Relaxed structures from a DFT study of Hf on Mo's site beside a vacancy of Se in free-standing monolayer 2H-MoSe2

They can include metastable forms and reference structures, such as a clean host or a free molecule. Learned potentials proposed many of the starting structures, and made any amorphous part.

A slab (HfMo35Se71, charge -1, net moment 1 μB), relaxed in rev-vdW-DF2:
107
Lattice="19.8217 0 0 -9.9108 17.1661 0 0 0 19" pbc="T T F"
Se 0 1.999 7.737
Se 3.326 1.925 7.82
Se 16.496 1.924 7.821
Se -1.686 4.809 7.801
Se 1.686 4.809 7.8
Se -8.19 16.143 7.782
Se 8.19 16.143 7.783
Se 6.617 1.915 7.888
Se 9.911 1.913 7.91
Se 13.205 1.915 7.889
Se 4.965 4.78 7.892
Se 8.262 4.775 7.915
Se 11.56 4.775 7.915
Se 14.857 4.78 7.892
Se -3.312 7.641 7.89
Se 0 7.648 7.871
Se 3.312 7.641 7.889
Se 6.61 7.634 7.914
Se 9.911 7.632 7.923
Se 13.212 7.634 7.915
Se -4.949 10.482 7.907
Se -1.651 10.493 7.895
Se 1.651 10.493 7.895
Se 4.949 10.483 7.907
Se 8.257 10.486 7.915
Se 11.565 10.486 7.915
Se -6.585 13.32 7.885
Se -3.293 13.342 7.895
Se 0 13.348 7.898
Se 3.294 13.343 7.895
Se 6.585 13.32 7.886
Se 9.911 13.341 7.899
Se -4.919 16.201 7.867
Se -1.641 16.21 7.893
Se 1.641 16.21 7.893
Se 4.92 16.201 7.868
Hf 0 0.02 9.424
Mo -1.622 2.91 9.415
Mo 1.622 2.911 9.414
Mo 3.324 0.02 9.492
Mo 16.498 0.02 9.494
Mo 4.943 2.864 9.541
Mo 14.879 2.864 9.542
Mo -3.289 5.726 9.55
Mo 0 5.697 9.495
Mo 3.289 5.726 9.549
Mo -8.229 14.284 9.543
Mo 8.229 14.284 9.543
Mo 6.617 0.002 9.555
Mo 9.911 -0.002 9.573
Mo 13.205 0.002 9.556
Mo 8.253 2.863 9.578
Mo 11.568 2.863 9.579
Mo 6.602 5.726 9.581
Mo 9.911 5.723 9.592
Mo 13.219 5.726 9.581
Mo -4.948 8.579 9.581
Mo -1.652 8.579 9.558
Mo 1.652 8.579 9.558
Mo 4.948 8.579 9.581
Mo 8.256 8.585 9.592
Mo 11.566 8.584 9.592
Mo -6.592 11.437 9.58
Mo -3.296 11.44 9.574
Mo 0 11.44 9.569
Mo 3.296 11.44 9.574
Mo 6.593 11.437 9.58
Mo 9.911 11.445 9.579
Mo -4.947 14.301 9.557
Mo -1.649 14.304 9.569
Mo 1.649 14.304 9.569
Mo 4.947 14.3 9.558
Se 3.189 1.923 11.149
Se 6.577 1.906 11.231
Se 9.911 1.906 11.247
Se 13.244 1.906 11.232
Se 16.632 1.923 11.151
Se -1.603 4.707 11.178
Se 1.604 4.708 11.177
Se 4.931 4.757 11.227
Se 14.891 4.757 11.228
Se -3.285 7.613 11.239
Se 0 7.586 11.202
Se 3.285 7.613 11.239
Se -1.646 10.478 11.241
Se 1.646 10.478 11.241
Se 0 13.349 11.241
Se -6.6 13.357 11.237
Se -3.304 13.356 11.24
Se 3.304 13.355 11.24
Se 6.6 13.357 11.238
Se 9.911 13.383 11.219
Se -8.233 16.241 11.204
Se -4.973 16.235 11.202
Se -1.657 16.214 11.239
Se 1.657 16.214 11.24
Se 4.972 16.235 11.203
Se 8.233 16.241 11.204
Se 8.25 4.765 11.256
Se 11.571 4.766 11.256
Se 6.597 7.628 11.258
Se 9.911 7.632 11.263
Se 13.224 7.628 11.259
Se -4.943 10.487 11.253
Se 4.943 10.487 11.253
Se 8.256 10.501 11.255
Se 11.566 10.501 11.255

A slab (HfMo35Se71, charge -2), relaxed in rev-vdW-DF2:
107
Lattice="19.8217 0 0 -9.9108 17.1661 0 0 0 19" pbc="T T F"
Se -0.001 1.987 7.681
Se 3.298 1.922 7.887
Se 16.523 1.922 7.888
Se -1.671 4.79 7.85
Se 1.671 4.789 7.85
Se 4.959 4.774 7.944
Se 14.863 4.774 7.945
Se -3.308 7.639 7.939
Se 3.308 7.638 7.939
Se 0 7.658 7.911
Se -1.652 10.501 7.948
Se 1.652 10.501 7.948
Se -6.593 13.333 7.948
Se 6.592 13.333 7.949
Se -8.216 16.167 7.857
Se -4.935 16.207 7.933
Se 4.935 16.207 7.934
Se 8.216 16.166 7.857
Se 6.607 1.911 7.954
Se 9.911 1.911 7.974
Se 13.215 1.911 7.955
Se 8.26 4.769 7.976
Se 11.562 4.769 7.976
Se 6.608 7.631 7.971
Se 9.911 7.629 7.982
Se 13.214 7.631 7.971
Se -4.95 10.487 7.963
Se 4.95 10.487 7.963
Se 8.257 10.489 7.974
Se 11.565 10.489 7.974
Se 9.911 13.349 7.961
Se -3.297 13.35 7.956
Se 0 13.355 7.957
Se 3.297 13.35 7.956
Se -1.645 16.213 7.958
Se 1.646 16.213 7.959
Hf 0 0.109 9.514
Mo -1.562 2.883 9.461
Mo 1.561 2.882 9.461
Mo 0.001 5.712 9.533
Mo 3.312 0.017 9.565
Mo 6.609 -0.001 9.62
Mo 13.213 -0.001 9.621
Mo 16.51 0.017 9.566
Mo 4.927 2.865 9.598
Mo 8.249 2.858 9.641
Mo 11.572 2.858 9.642
Mo 14.895 2.864 9.599
Mo -3.283 5.72 9.592
Mo 3.284 5.719 9.592
Mo 6.596 5.721 9.636
Mo 13.225 5.721 9.636
Mo -4.942 8.579 9.633
Mo -1.649 8.584 9.605
Mo 1.649 8.584 9.605
Mo 4.942 8.579 9.633
Mo 8.254 8.583 9.648
Mo 11.568 8.583 9.648
Mo -6.592 11.441 9.637
Mo -3.296 11.444 9.63
Mo 0 11.445 9.624
Mo 3.296 11.444 9.63
Mo 6.592 11.441 9.638
Mo 9.911 11.446 9.639
Mo -8.237 14.29 9.609
Mo -4.949 14.305 9.62
Mo -1.649 14.305 9.63
Mo 1.649 14.305 9.631
Mo 4.949 14.305 9.621
Mo 8.237 14.289 9.609
Mo 0 17.164 9.637
Mo 9.911 5.72 9.651
Se 3.153 1.925 11.201
Se 16.669 1.925 11.203
Se -1.58 4.694 11.217
Se 1.581 4.693 11.217
Se 0 7.59 11.248
Se 6.562 1.907 11.291
Se 9.911 1.905 11.309
Se 13.259 1.907 11.292
Se 4.916 4.757 11.281
Se 8.245 4.764 11.313
Se 11.576 4.764 11.313
Se 14.906 4.757 11.282
Se -3.276 7.605 11.285
Se 3.276 7.605 11.285
Se 6.591 7.626 11.311
Se 9.911 7.631 11.319
Se 13.231 7.626 11.311
Se -4.942 10.487 11.307
Se -1.645 10.478 11.292
Se 1.645 10.478 11.292
Se 4.942 10.486 11.307
Se 8.254 10.501 11.312
Se 11.567 10.501 11.312
Se 0 13.348 11.301
Se -6.603 13.362 11.298
Se -3.305 13.356 11.3
Se 3.305 13.356 11.3
Se 6.603 13.361 11.299
Se 9.911 13.38 11.283
Se -8.248 16.247 11.277
Se -4.981 16.235 11.272
Se -1.66 16.214 11.302
Se 1.66 16.214 11.302
Se 4.981 16.235 11.272
Se 8.249 16.246 11.277
